Relaxed surfaces of Hf3Cs2O8 (C2/m)

Miller indices refer to the conventional cell with roughly a = 24.7 Å, b = 4.1 Å, c = 10.0 Å, beta = 103.6°. A slab's termination, or an adsorbate's site, needn't be the most stable one. Unless it was free, the lattice is the bulk crystal's, which may come from another functional.

A (100) slab (4 Cs, 6 Hf and 16 O atoms), relaxed in r2SCAN:
26
Lattice="4.0777 0 0 0 9.7708 0 0 0 26.2864" pbc="T T F"
Cs 2.039 7.605 8.251
O 0.743 5.212 9.031
O 3.335 5.212 9.031
Cs 2.039 2.652 9.618
O 0 7.831 10.266
Hf 0 5.77 10.881
O 0 1.053 11.254
O 2.039 5.966 11.479
O 0 3.903 11.696
Hf 0 8.96 11.855
O 2.039 8.821 12.412
Hf 0 2.367 12.864
O 0 6.949 12.94
O 2.039 2.09 13.346
Hf 2.039 6.671 13.422
O 0 0.218 13.874
Hf 2.039 0.079 14.431
O 2.039 5.136 14.59
O 0 3.073 14.807
O 2.039 7.985 15.033
Hf 2.039 3.269 15.405
O 2.039 1.207 16.02
Cs 0 6.387 16.669
O 1.296 3.827 17.256
O 2.781 3.827 17.256
Cs 0 1.434 18.035
